Relaxed structures from a DFT study of these cases:
- solid Hf(C5H5)2(Me)Cl; molecular crystal, 4 formula units per primitive cell, hypothetical packing copied from the Zr analogue, an ordered model of a disordered crystal
- gaseous Hf(C5H5)2(Me)Cl; 4 formula units per primitive cell, hypothetical packing copied from the Zr analogue, an ordered model of a disordered crystal

They can include metastable forms, forms that only their symmetry keeps from distorting, and reference structures, such as a clean host or a free molecule. Many lattices were held, and may come from another functional.

The crystal (HfC11H13Cl), relaxed in rev-vdW-DF2 with the lattice free:
{"group": "P2_1/c", "cell": {"a": 6.687, "b": 11.678, "c": 14.797, "beta": 114.95}, "sites": [["C", "4e", 0.0366, 0.1566, 0.9958], ["C", "4e", 0.0606, 0.2385, 0.4532], ["C", "4e", 0.0736, 0.1663, 0.2128], ["C", "4e", 0.2506, 0.1183, 0.0621], ["C", "4e", 0.2883, 0.2102, 0.494], ["C", "4e", 0.2977, 0.0159, 0.7318], ["C", "4e", 0.3087, 0.1, 0.8027], ["C", "4e", 0.4061, 0.1998, 0.0602], ["C", "4e", 0.4309, 0.6443, 0.7552], ["C", "4e", 0.4555, 0.0437, 0.6943], ["C", "4e", 0.4764, 0.1798, 0.8106], ["Cl", "4e", 0.1687, 0.5982, 0.9321], ["H", "4e", 0.0183, 0.2095, 0.2647], ["H", "4e", 0.0659, 0.6173, 0.3423], ["H", "4e", 0.0732, 0.6855, 0.0975], ["H", "4e", 0.1189, 0.6151, 0.5173], ["H", "4e", 0.181, 0.5547, 0.2083], ["H", "4e", 0.1994, 0.1031, 0.2571], ["H", "4e", 0.2047, 0.1043, 0.8428], ["H", "4e", 0.2892, 0.0415, 0.108], ["H", "4e", 0.2958, 0.6851, 0.7656], ["H", "4e", 0.36, 0.1344, 0.4766], ["H", "4e", 0.4157, 0.6944, 0.3987], ["H", "4e", 0.4755, 0.7455, 0.1407], ["H", "4e", 0.4857, 0.5031, 0.1376], ["Hf", "4e", 0.1815, 0.1989, 0.6345]]}

A free molecule (11 C, 1 Cl, 13 H and 1 Hf atoms), relaxed in rev-vdW-DF2:
26
pbc="F F F"
H 1.809 -1.768 1.526
H 1.232 -0.38 2.473
H 2.62 -0.19 1.38
H -0.761 -2.421 -2.225
H -2.461 -0.394 -1.712
H 0.208 -3.318 0.116
H -2.552 -0.047 0.972
H -0.902 -1.861 2.098
H 2.576 1.999 -0.848
H 1.544 2.067 1.644
H 0.53 1.972 -2.599
H -1.142 2.036 1.436
H -1.773 2.006 -1.195
Cl 1.874 -0.93 -1.966
C 1.636 -0.679 1.49
C -1.036 -2.053 -1.241
C -1.904 -0.964 -0.971
C -0.525 -2.524 -0.008
C -1.955 -0.786 0.443
C -1.098 -1.746 1.035
C 1.52 2.036 -0.592
C 0.977 2.053 0.717
C 0.44 2.017 -1.516
C -0.438 2.028 0.607
C -0.769 2.015 -0.778
Hf 0.349 -0.169 -0.286
